Relaxed structures: amorphous SiO2/HfO2 with an oxide layer of 75% Ac and 25% Zr

Each slab has the added oxide between SiO2 below and HfO2 above. Learned potentials melted, quenched and relaxed it. DFT then relaxed only its middle, for up to 12 steps.

A slab (Ac6Hf24O109Si24Zr2), relaxed in r2SCAN:
165
Lattice="10.5 0 0 0 10.5 0 0 0 30" pbc="T T F"
O 0.666 5.363 5.332
O 9.705 2.914 5.414
O 2.442 7.147 5.702
O 10.183 0.298 5.841
O 4.953 0.424 5.773
O 7.594 1.298 5.852
O 0.193 8.203 5.939
O 2.316 9.972 5.939
Si 10.303 4.247 6.148
Si 9.18 1.547 6.191
O 4.221 5.457 6.181
Si 0.956 6.766 6.156
O 5.508 2.968 6.308
O 6.653 5.391 6.446
O 4.506 8.368 6.401
Si 0.749 9.684 6.404
Si 6.073 1.426 6.455
Si 3.874 9.891 6.476
O 9.153 5.271 6.607
Si 3.725 6.947 6.638
Si 5.353 4.503 6.825
O 0.578 3.699 7.469
Si 7.882 5.614 7.451
O 9.308 1.839 7.789
O 0.909 6.389 7.755
O 6.154 0.969 8.021
O 0.769 9.697 8.038
O 3.804 10.355 8.04
O 7.91 7.113 8.102
O 3.369 6.848 8.234
O 5.13 4.514 8.446
Si 10.492 2.656 8.565
O 7.689 4.542 8.672
O 1.204 1.643 8.943
Si 2.011 6.292 8.941
Si 4.909 0.551 8.989
Si 0.985 0.083 9.413
O 4.261 1.932 9.544
Si 6.323 4.58 9.587
Si 7.756 7.17 9.706
O 2.129 4.91 9.777
O 9.982 3.38 9.95
O 9.303 6.871 10.148
O 1.768 7.455 10.07
O 7.407 8.66 10.145
O 6.605 6.08 10.248
O 5.311 10.071 10.204
O 2.423 10.399 10.207
O 10.339 10.38 10.504
O 6.033 3.378 10.68
Si 4.603 2.537 10.989
Si 6.522 9.554 11.155
Si 2.409 4.635 11.365
Si 10.157 3.723 11.519
O 3.739 3.768 11.583
Si 2.835 0.056 11.743
Si 9.667 6.793 11.704
Si 1.993 7.603 11.659
O 7.308 0.219 11.904
O 1.244 3.641 11.931
O 4.17 1.177 11.96
O 9.876 5.241 12.013
O 2.5 6.091 12.132
O 0.433 7.706 12.236
O 2.861 8.9 12.164
O 9.188 2.801 12.436
O 8.376 7.338 12.435
O 6.004 8.529 12.37
O 1.741 0.732 12.72
Ac 9.626 10.446 12.761
Si 7.154 7.862 13.359
O 6.759 3.513 13.817
Si 8.331 3.107 13.894
O 7.859 9.078 14.155
O 6.717 6.684 14.343
Ac 6.093 0.517 14.463
O 8.427 1.563 14.495
Zr 2.165 1.518 14.646
O 9.156 4.097 14.828
O 3.949 1.219 15.177
O 4.073 5.496 15.244
O 0.933 0.159 15.328
Hf 5.908 4.93 15.253
O 1.202 2.977 15.505
Ac 0.759 5.404 15.502
O 10.364 7.718 15.543
O 2.626 8.113 16.148
O 6.25 9.587 16.296
Ac 8.043 7.824 16.462
Hf 0.846 9.037 16.545
O 6.155 3.609 16.704
Ac 9.605 2.042 16.752
Zr 3.891 6.818 16.936
O 5.999 6.158 16.955
O 9.476 9.938 16.974
O 9.698 5.427 17.302
O 2.378 5.586 17.379
Hf 6.075 4.46 18.545
O 4.146 8.233 18.516
Ac 5.784 10.044 18.539
O 0.395 1.071 18.559
O 0.603 8.644 18.59
O 7.939 0.865 18.691
O 4.234 3.263 18.739
O 7.969 3.403 18.699
O 7.908 8.652 18.803
O 0.777 3.729 18.944
Hf 2.672 4.606 19.111
Hf 9.506 10.131 19.09
Hf 9.403 4.814 19.15
O 4.513 5.751 19.177
O 7.46 5.846 19.349
O 2.615 1.139 20.232
O 2.245 6.292 20.162
Hf 0.813 2.097 20.298
O 9.785 6.41 20.284
Hf 4.091 7.435 20.33
O 5.922 1.066 20.416
Hf 7.785 2.137 20.352
Hf 7.907 7.47 20.391
Hf 0.864 7.729 20.369
Hf 4.251 2.194 20.474
O 9.554 1.004 20.686
O 6.102 3.613 20.698
O 5.983 8.318 20.714
O 9.553 8.85 20.834
O 9.474 3.544 20.854
O 2.597 3.6 20.903
O 2.59 8.731 20.877
O 0.79 2.37 22.51
O 4.293 2.367 22.505
O 7.791 2.371 22.505
O 0.798 7.62 22.492
O 4.293 7.619 22.503
O 7.792 7.621 22.495
O 0.798 4.895 22.694
O 4.295 4.895 22.695
O 7.795 4.898 22.693
O 4.297 10.146 22.701
O 7.794 10.148 22.696
O 0.796 10.15 22.689
Hf 2.546 3.779 22.988
Hf 6.045 3.781 22.984
Hf 9.544 3.783 22.989
Hf 2.545 9.032 22.98
Hf 6.046 9.033 22.986
Hf 9.545 9.036 22.974
Hf 0.794 1.115 24.09
Hf 4.296 1.118 24.09
Hf 7.795 1.12 24.088
Hf 0.798 6.372 24.078
Hf 4.297 6.366 24.085
Hf 7.796 6.371 24.081
O 9.546 7.666 24.445
O 2.545 2.412 24.465
O 6.043 2.412 24.459
O 9.538 2.416 24.466
O 2.548 5.221 24.51
O 6.046 5.22 24.509
O 9.547 5.226 24.508
O 2.54 7.664 24.455
O 6.048 7.661 24.458
O 2.541 10.469 24.509
O 6.048 10.47 24.517
O 9.547 10.472 24.506

A slab (Ac6Hf24O109Si24Zr2), relaxed in r2SCAN:
165
Lattice="10.5 0 0 0 10.5 0 0 0 30" pbc="T T F"
O 9.567 7.525 5.341
O 6.724 8.22 5.32
O 1.742 6.793 5.797
O 4.538 7.1 5.841
Si 8.147 7.855 6.109
Si 0.199 6.823 6.32
Si 5.357 8.448 6.258
O 7.968 3.675 6.49
O 10.166 5.298 6.569
Si 3.17 6.574 6.569
O 4.016 9.436 6.601
O 6.979 1.038 6.782
O 5.403 3.307 6.77
O 3.407 5.007 6.821
O 8.493 9.266 6.891
O 7.877 6.436 6.954
Si 6.842 2.643 7.118
Si 8.683 5.002 7.175
O 6.141 8.973 7.616
Si 7.304 10.127 7.603
Si 4.506 4.257 7.737
O 0.11 7.643 7.722
O 3.148 7.397 7.974
Si 3.329 9.028 8.049
O 1.824 9.548 8.299
O 6.963 2.756 8.728
O 3.683 3.305 8.748
O 8.854 4.557 8.749
O 5.345 5.358 8.65
Si 0.592 8.653 8.886
O 7.638 0.006 9.13
O 9.391 1.949 9.375
O 4.172 9.455 9.365
O 10.077 9.801 9.369
Si 8.335 3.22 9.483
Si 9.069 0.425 9.778
Si 5.145 5.771 10.234
O 0.723 7.674 10.181
Si 3.903 3.11 10.349
O 4.432 7.166 10.461
O 1.008 5.077 10.641
Si 4.55 8.74 10.816
O 2.412 2.778 10.933
O 4.245 4.62 10.943
O 6.574 5.861 10.943
O 4.978 2.159 11.02
O 7.96 3.645 11.003
O 9.104 6.107 10.998
Si 0.196 6.42 11.068
O 5.946 9.273 11.332
O 9.02 0.586 11.395
Si 1.314 3.787 11.58
Si 7.889 5.209 11.578
O 10.412 2.966 11.758
O 3.479 8.922 12.086
Ac 6.579 0.763 12.308
Si 9.848 1.615 12.442
O 0.439 6.685 12.629
O 0.679 0.818 12.892
O 1.858 4.2 13.025
O 4.306 0.637 13.246
O 7.813 5.173 13.181
Si 3.688 9.688 13.509
O 8.791 1.842 13.596
Ac 3.914 3 13.684
O 10.266 8.985 13.667
Si 0.103 7.434 14.014
Si 0.684 10.239 14.107
O 2.264 9.869 14.303
O 5.832 4.112 14.602
O 4.705 8.953 14.623
O 6.828 0.139 14.748
Si 7.292 4.803 14.716
O 9.469 6.679 14.87
O 1.448 7.267 14.885
Ac 0.573 4.305 15.154
O 2.388 2.783 15.38
O 0.183 0.384 15.484
O 8.438 3.954 15.472
Si 5.609 10.036 15.63
O 7.059 6.116 15.742
O 4.638 0.709 16.103
Ac 8.499 1.49 16.105
Ac 4.779 6.864 16.425
Ac 2.327 0.885 16.748
O 2.717 5.691 16.662
O 6.201 9.081 16.848
Zr 8.75 6.636 16.851
Zr 1.452 7.181 16.914
O 10.36 2.807 17.014
O 10.065 8.272 17.094
O 2.91 8.593 17.149
O 10.38 5.594 17.232
O 8.075 2.463 18.593
O 8.125 7.652 18.613
O 1.768 2.359 18.713
Hf 10.158 3.739 18.7
O 8.215 5.061 18.675
O 4.862 2.525 18.846
O 4.9 5.046 18.81
O 4.845 7.706 18.775
O 8.355 10.244 18.766
O 1.284 10.203 18.872
O 1.327 7.675 18.967
Hf 6.506 9.031 19.034
O 4.738 10.231 18.963
O 1.415 4.825 19.094
Hf 10.031 8.968 19.071
Hf 6.558 3.681 19.232
Hf 3.103 8.9 19.227
Hf 3.175 3.712 19.309
O 10.107 2.301 20.209
Hf 8.353 1.15 20.295
Hf 8.291 6.344 20.347
Hf 1.349 1.145 20.364
Hf 4.843 1.14 20.411
Hf 4.868 6.393 20.39
Hf 1.248 6.288 20.453
O 9.944 7.561 20.508
O 6.582 7.567 20.571
O 6.62 2.304 20.692
O 3.118 7.48 20.652
O 6.614 10.277 20.74
O 3.135 2.312 20.778
O 6.608 4.993 20.823
O 9.995 5.058 20.798
O 3.028 10.27 20.837
O 10.053 10.314 20.804
O 3.175 5.009 20.878
O 1.326 0.916 22.509
O 4.838 0.918 22.506
O 8.331 0.923 22.506
O 1.335 6.166 22.502
O 4.83 6.168 22.504
O 8.33 6.171 22.501
O 1.332 3.636 22.698
O 4.831 3.639 22.694
O 8.331 3.644 22.701
O 1.329 8.889 22.699
O 4.83 8.89 22.703
O 8.33 8.894 22.698
Hf 3.081 4.755 22.985
Hf 6.58 4.757 22.984
Hf 10.082 4.755 22.984
Hf 3.08 10.003 22.989
Hf 6.58 10.009 22.991
Hf 10.08 10.009 22.99
Hf 1.33 2.17 24.092
Hf 4.832 2.171 24.088
Hf 8.331 2.171 24.093
Hf 1.329 7.416 24.087
Hf 4.83 7.418 24.09
Hf 8.329 7.421 24.086
O 3.083 0.874 24.459
O 6.585 0.876 24.467
O 10.078 0.875 24.467
O 3.081 3.316 24.515
O 6.578 3.319 24.513
O 10.082 3.318 24.516
O 3.081 6.122 24.459
O 6.58 6.125 24.459
O 10.083 6.125 24.456
O 3.077 8.565 24.518
O 6.581 8.567 24.516
O 10.079 8.566 24.515

A slab (Ac6Hf24O109Si24Zr2), relaxed in r2SCAN:
165
Lattice="10.5 0 0 0 10.5 0 0 0 30" pbc="T T F"
O 8.241 4.316 5.282
O 5.349 4.508 5.414
O 0.232 5.026 5.401
O 10.277 2.437 5.803
O 2.716 5.594 5.815
O 0.695 7.567 5.871
Si 9.689 3.949 5.987
O 0.072 10.287 6.05
Si 6.854 4.629 6.096
O 8.18 1.117 6.243
Si 1.188 6.043 6.218
O 2.595 9.152 6.23
Si 3.985 4.705 6.34
O 5.634 1.477 6.463
Si 0.996 9.025 6.538
Si 9.772 1.103 6.601
O 3.477 3.138 6.578
O 6.851 6.189 6.606
O 5.046 8.304 7.043
Si 7.044 1.832 7.158
O 6.988 3.467 7.248
Si 4.295 1.884 7.275
Si 3.743 9.258 7.379
Si 5.669 6.847 7.545
O 3.729 0.395 7.593
O 9.613 4.097 7.614
O 4.532 5.652 7.59
O 0.929 5.877 7.829
O 0.747 9.041 8.149
O 9.845 1.242 8.253
O 7.288 1.22 8.654
O 4.702 2.615 8.66
Si 10.188 5.199 8.653
O 3.22 8.6 8.772
O 8.946 6.193 8.937
O 8.389 9.158 8.878
O 6.398 7.083 8.97
Si 8.611 0.355 9.09
Si 8.008 7.547 9.355
Si 1.718 8.492 9.4
O 2.953 4.314 9.715
Si 4.385 3.508 9.991
O 0.371 4.722 10.04
O 1.725 6.911 9.961
O 5.493 4.554 10.383
Si 1.875 5.325 10.35
O 8.709 0.673 10.667
O 1.206 9.25 10.677
O 8.114 7.521 10.951
O 4.196 2.443 11.24
O 2.146 5.397 11.936
Ac 6.164 6.154 11.95
Ac 10.308 8 12.134
O 2.5 0.714 12.232
Si 8.724 0.672 12.272
O 10.253 0.168 12.583
Si 3.775 1.666 12.56
O 7.93 9.836 12.773
O 8.227 2.002 13.024
Si 1.175 0.682 13.168
O 4.943 0.748 13.241
O 7.118 4.521 13.316
O 0.833 2.284 13.356
Si 2.618 5.865 13.42
O 4.2 5.791 13.646
O 9.741 6.371 13.675
O 1.99 7.345 13.701
O 3.334 2.691 13.79
O 6.498 7.799 13.808
Si 7.819 3.279 14.018
Si 7.442 9.028 14.102
Si 1.849 3.157 14.259
O 1.823 4.759 14.36
O 1.469 10.203 14.416
Si 5.04 0.111 14.735
O 9.179 3.728 14.822
O 4.153 9.302 14.976
O 6.62 10.174 15.039
O 8.698 8.629 15.069
O 6.726 2.851 15.167
Hf 2.356 8.535 15.349
Hf 9.535 6.653 15.511
O 1.367 2.661 15.75
O 4.723 1.182 15.916
Ac 5.529 5.359 15.878
O 7.751 6.288 16.209
O 0.511 7.908 16.311
O 3.081 6.861 16.424
Hf 10.136 3.41 16.502
O 0.211 5.274 16.86
Zr 6.42 1.975 16.974
O 8.574 2.236 17.073
O 2.166 9.63 17.107
Ac 7.212 8.605 17.257
Ac 2.669 1.37 17.408
O 3.253 4.114 17.381
Zr 2.158 5.671 17.696
O 5.977 3.633 17.809
O 5.747 6.919 17.968
Hf 0.653 8.767 18.14
O 7.388 0.458 18.307
O 0.393 2.591 18.282
O 9.24 8.002 18.433
O 4.931 1.146 18.526
O 10.44 0.063 18.874
Hf 8.955 1.596 18.947
O 9.013 3.67 19.334
O 0.987 7.032 19.255
O 3.674 6.449 19.414
Ac 4.17 3.509 19.729
O 1.935 4.636 19.688
O 6.584 8.92 19.759
O 2.106 9.288 19.774
Hf 5.726 7.051 19.884
Hf 6.037 0.437 20.01
O 7.678 6.167 20
Hf 0.519 3.452 20.143
O 2.005 1.849 20.183
O 7.286 2.128 20.25
Hf 9.474 7.071 20.18
Hf 2.654 7.524 20.605
Hf 1.024 0.203 20.656
Hf 7.682 4.175 20.702
O 10.018 1.672 20.933
O 5.644 5.071 20.876
O 9.905 5.165 21.004
O 4.409 8.433 20.958
O 10.19 8.762 21.002
O 4.791 1.576 21.057
O 3.283 3.481 22.585
O 8.533 3.475 22.586
O 3.282 6.976 22.585
O 8.532 6.978 22.585
O 3.281 10.475 22.584
O 8.531 10.477 22.586
O 0.562 3.476 22.781
O 5.811 3.476 22.783
O 0.56 6.972 22.782
O 5.811 6.978 22.78
O 0.558 10.475 22.782
O 5.812 10.477 22.782
Hf 4.699 1.726 23.066
Hf 9.947 1.726 23.068
Hf 4.697 5.227 23.068
Hf 9.947 5.223 23.068
Hf 4.697 8.727 23.067
Hf 9.946 8.723 23.067
Hf 2.035 3.475 24.171
Hf 7.285 3.476 24.172
Hf 2.034 6.973 24.171
Hf 7.283 6.976 24.17
Hf 2.033 10.474 24.169
Hf 7.285 10.476 24.172
O 3.331 1.727 24.537
O 8.582 1.729 24.543
O 3.331 5.229 24.544
O 8.579 5.227 24.54
O 3.332 8.726 24.542
O 8.582 8.726 24.544
O 0.89 1.726 24.594
O 6.139 1.726 24.597
O 0.888 5.224 24.598
O 6.138 5.228 24.595
O 0.89 8.724 24.592
O 6.14 8.728 24.594

A slab (Ac6Hf24O109Si24Zr2), relaxed in r2SCAN:
165
Lattice="10.5 0 0 0 10.5 0 0 0 29" pbc="T T F"
O 6.974 1.133 5.036
O 4.211 0.313 5.217
O 9.504 0.503 5.226
O 8.792 3.213 5.226
O 1.548 0.157 5.261
Si 8.408 1.641 5.625
O 10.424 8.464 5.754
Si 5.689 0.572 5.887
Si 2.854 0.858 5.933
O 9.564 5.928 5.874
Si 0.152 10.073 5.92
O 3.076 2.492 6.008
Si 8.686 4.574 6.171
O 7.142 5.053 6.153
O 6.045 9.573 6.381
Si 9.586 7.378 6.651
O 4.683 4.481 6.77
O 8.088 7.968 6.751
O 5.433 1.809 6.923
Si 4.251 2.934 7.069
Si 5.97 5.375 7.217
O 8.391 1.663 7.26
O 5.741 6.997 7.296
Si 6.633 8.383 7.294
O 2.651 0.529 7.543
O 0.504 2.255 7.598
O 0.215 10.229 7.555
O 9.149 4.119 7.665
Si 9.465 2.589 8.062
Si 1.196 0.878 8.177
O 10.138 7.206 8.185
O 3.826 2.789 8.609
O 6.43 4.784 8.652
O 6.766 9.087 8.736
O 9.426 2.269 9.63
Si 0.147 6.961 9.695
O 1.217 1.02 9.774
O 1.786 6.974 9.763
Si 3.642 3.312 10.094
O 2.566 4.504 10.065
Si 6.408 4.524 10.224
Si 6.439 9.612 10.25
O 10.178 5.6 10.43
O 5.218 0.213 10.473
Si 0.039 1.723 10.668
O 4.975 3.972 10.686
Si 2.621 5.986 10.736
O 10.175 8.187 10.692
O 7.835 10.248 10.731
O 7.41 3.382 10.768
O 4.099 6.59 10.943
O 3.349 2.049 11.046
O 6.683 5.911 10.991
O 5.962 8.38 11.173
Si 4.176 0.769 11.588
Si 5.549 6.903 11.612
O 10.017 0.58 11.661
O 0.476 2.95 11.665
O 3.075 10.187 12.064
O 1.968 5.763 12.215
Si 8.373 0.043 12.254
Si 7.669 3.151 12.346
Zr 0.027 4.941 12.317
Si 10.291 8.224 12.294
O 8.257 1.72 12.732
O 8.641 4.302 12.897
O 1.299 8.455 12.902
O 4.891 1.262 12.982
O 9.903 6.817 13.033
O 9.39 9.351 13.047
O 6.29 3.488 13.182
O 5.523 6.683 13.204
O 7.097 10.118 13.163
Si 2.492 9.456 13.39
Ac 0.214 1.825 13.934
Si 5.097 2.609 13.853
O 3.721 3.474 14.022
O 3.589 8.553 14.107
O 0.459 4.289 14.32
Ac 3.252 6.123 14.444
O 1.802 10.483 14.463
Ac 7.281 5.582 14.742
Ac 5.96 9.133 14.841
O 7.908 7.758 15.142
O 5.473 2.396 15.424
Ac 10.129 8.151 15.446
O 9.146 2.64 15.622
O 5.407 6.697 15.947
O 1.623 2.52 16.121
Hf 3.564 2.97 16.125
O 1.298 5.947 16.232
O 3.955 0.546 16.387
Hf 0.081 4.181 16.374
O 7.028 0.304 16.452
O 3.894 4.83 16.534
O 8.968 5.451 16.628
O 1.82 8.566 16.608
O 10.319 0.109 16.701
Zr 2.016 10.488 16.698
Hf 8.693 1.354 17.084
Hf 5.547 1.04 17.601
Hf 4.95 6.214 17.819
O 7.094 2.369 18.032
O 4.075 2.537 18.034
O 10.08 2.738 17.96
O 3.679 7.75 18.045
O 10.284 7.733 17.989
Hf 1.714 6.818 18.051
O 6.964 7.248 18.23
Hf 8.83 6.412 18.474
O 0.366 5.247 18.56
O 2.311 10.328 18.732
O 8.199 10.225 18.842
O 3.091 5.418 18.898
O 5.327 10.081 18.955
O 5.649 4.756 19.052
Ac 10.441 9.731 19.526
Hf 6.979 8.812 19.602
Hf 3.598 8.973 19.641
Hf 7.05 3.461 19.726
Hf 10.399 3.635 19.697
Hf 3.671 3.674 19.655
O 8.572 4.858 19.668
O 1.849 7.888 20.02
O 1.799 2.863 20.102
O 5.236 7.814 20.231
O 8.713 7.783 20.154
O 8.832 2.388 20.262
O 5.317 2.482 20.271
O 0.041 3.729 21.835
O 3.534 3.73 21.832
O 7.045 3.728 21.835
O 0.04 8.978 21.828
O 3.537 8.977 21.827
O 7.045 8.977 21.829
O 0.038 1.201 22.029
O 3.536 1.201 22.027
O 7.041 1.2 22.024
O 0.037 6.449 22.028
O 3.54 6.449 22.027
O 7.038 6.448 22.023
Hf 1.787 2.317 22.318
Hf 5.288 2.314 22.311
Hf 8.79 2.318 22.316
Hf 1.787 7.564 22.309
Hf 5.289 7.564 22.312
Hf 8.789 7.566 22.31
Hf 0.037 4.979 23.421
Hf 3.537 4.978 23.419
Hf 7.038 4.98 23.418
Hf 0.038 10.226 23.415
Hf 3.537 10.225 23.414
Hf 7.04 10.229 23.414
O 1.787 0.872 23.845
O 5.289 0.873 23.837
O 8.788 0.875 23.843
O 1.79 3.682 23.795
O 5.285 3.683 23.783
O 8.793 3.683 23.793
O 1.787 6.125 23.842
O 5.29 6.126 23.845
O 8.784 6.127 23.841
O 1.79 8.929 23.784
O 5.289 8.932 23.782
O 8.791 8.932 23.785

A slab (Ac6Hf24O109Si24Zr2), relaxed in r2SCAN:
165
Lattice="10.5 0 0 0 10.5 0 0 0 30" pbc="T T F"
O 3.003 5.303 5.495
O 2.218 7.992 5.528
O 0.328 6.162 5.728
O 0.389 10.054 5.765
O 3.948 2.685 6.048
Si 1.937 6.441 6.033
O 3.007 0.001 6.057
O 8.006 0.011 6.186
Si 4.059 4.326 6.34
O 5.602 4.932 6.275
O 9.13 8.247 6.254
Si 1.809 9.397 6.29
O 8.254 5.712 6.492
Si 9.46 9.825 6.549
Si 9.542 6.713 6.606
Si 3.913 1.186 6.767
O 5.473 0.71 6.923
Si 6.841 5.403 7.272
Si 6.946 0.243 7.429
O 2.064 6.485 7.658
O 3.537 4.511 7.821
O 1.465 8.93 7.853
O 9.767 10.467 8.039
O 6.519 6.773 8.095
O 10.076 6.903 8.132
O 3.166 1.264 8.213
O 7.048 4.171 8.327
O 6.835 9.361 8.299
O 7.665 1.368 8.38
Si 1.074 7.456 8.493
Si 9.141 1.09 9.055
Si 2.934 5.213 9.176
Si 6.793 7.977 9.154
O 10.055 2.446 9.29
O 1.321 4.673 9.447
O 3.507 6.767 9.51
Si 3.354 0.701 9.73
O 3.406 9.573 9.711
Si 7.461 4.103 9.909
O 8.23 7.684 9.942
O 1.316 7.744 10.037
Si 0.043 3.791 10.064
O 9.044 4.489 10.131
Si 2.931 8.089 10.318
O 4.659 1.435 10.403
O 3.809 4.561 10.403
O 5.752 8.121 10.409
O 8.873 0.45 10.502
O 2.066 1.137 10.619
O 6.979 2.711 10.646
O 6.493 5.232 10.561
Si 5.063 5.048 11.316
Si 5.637 2.206 11.465
O 0.565 3.19 11.485
Si 8.746 7.54 11.495
Si 1.344 1.824 11.905
O 3.159 8.112 11.857
O 9.68 8.844 11.861
Si 9.332 10.431 11.937
Si 5.818 7.795 12.036
O 9.649 6.31 12.053
O 5.15 3.65 12.184
O 5.045 6.342 12.285
O 0.218 0.687 12.408
O 7.398 7.547 12.394
O 5.705 1.331 12.796
O 5.444 9.016 13.019
O 8.265 0.049 13.121
O 2.304 1.97 13.164
Ac 3.036 9.77 13.494
Si 9.7 5.628 13.561
O 0.647 4.889 13.85
O 8.354 4.889 13.981
Hf 6.517 0.014 14.206
O 1.73 8.065 14.556
Ac 4.927 3.392 14.813
O 9.89 6.794 14.765
Ac 10.052 9.342 14.977
O 3.504 5.799 15.171
Ac 0.751 2.612 15.253
Hf 1.517 6.256 15.268
O 4.714 10.317 15.305
O 6.685 1.715 15.412
O 7.157 9.151 15.533
O 1.727 0.173 15.554
O 9.422 1.097 15.573
O 3.264 2.403 16.138
Ac 8.035 5.932 16.233
O 8.838 3.704 16.647
O 1.097 4.559 16.609
Hf 3.328 0.524 16.705
O 5.592 4.819 16.694
Hf 8.139 1.927 16.839
Zr 4.126 6.542 16.919
O 9.524 8.607 17.111
O 2.067 6.796 17.248
Hf 5.957 9.316 17.191
O 3.96 8.658 17.284
O 6.144 7.283 17.608
O 5.124 0.575 17.884
O 7.506 0.021 18.002
O 9.909 1.218 18.227
O 3.645 5.125 18.344
O 6.858 2.656 18.453
Zr 1.595 5.054 18.455
O 2.636 0.581 18.571
O 7.378 5.328 18.634
O 9.954 5.802 18.573
Hf 9.348 9.769 18.611
Hf 5.541 4.342 18.753
Si 8.77 4.976 19.349
Hf 6.27 1.039 19.495
O 1.466 3.214 19.468
O 0.573 8.91 19.523
O 5.763 8.972 19.5
O 4.713 2.842 19.714
O 8.463 8.289 19.7
Hf 6.676 7.281 19.838
Ac 3.147 8.962 19.779
O 9.119 3.559 19.869
Hf 2.976 1.921 20.035
Hf 10.189 1.94 20.058
Hf 10.247 7.27 20.14
O 5.317 5.839 20.255
O 8.457 0.729 20.433
O 1.387 6.131 20.361
O 4.556 0.499 20.586
O 8.5 5.984 20.616
O 1.324 0.795 20.659
O 3.121 1.977 22.189
O 6.618 1.978 22.186
O 10.119 1.979 22.186
O 3.121 7.225 22.173
O 6.625 7.228 22.172
O 10.128 7.225 22.17
O 3.124 4.696 22.372
O 6.623 4.699 22.365
O 10.123 4.698 22.37
O 3.123 9.95 22.377
O 6.621 9.952 22.381
O 10.124 9.952 22.374
Hf 1.373 0.566 22.668
Hf 4.872 0.567 22.673
Hf 8.373 0.567 22.67
Hf 1.374 5.813 22.653
Hf 4.873 5.814 22.651
Hf 8.373 5.816 22.651
Hf 3.123 3.23 23.771
Hf 6.622 3.234 23.766
Hf 10.121 3.231 23.768
Hf 3.122 8.474 23.761
Hf 6.623 8.476 23.762
Hf 10.125 8.474 23.758
O 1.368 1.932 24.143
O 4.874 1.935 24.146
O 8.37 1.937 24.142
O 1.373 7.177 24.129
O 4.876 7.182 24.124
O 8.375 7.183 24.124
O 1.373 4.375 24.186
O 4.874 4.38 24.187
O 8.37 4.381 24.185
O 1.373 9.619 24.19
O 4.869 9.623 24.195
O 8.376 9.623 24.191
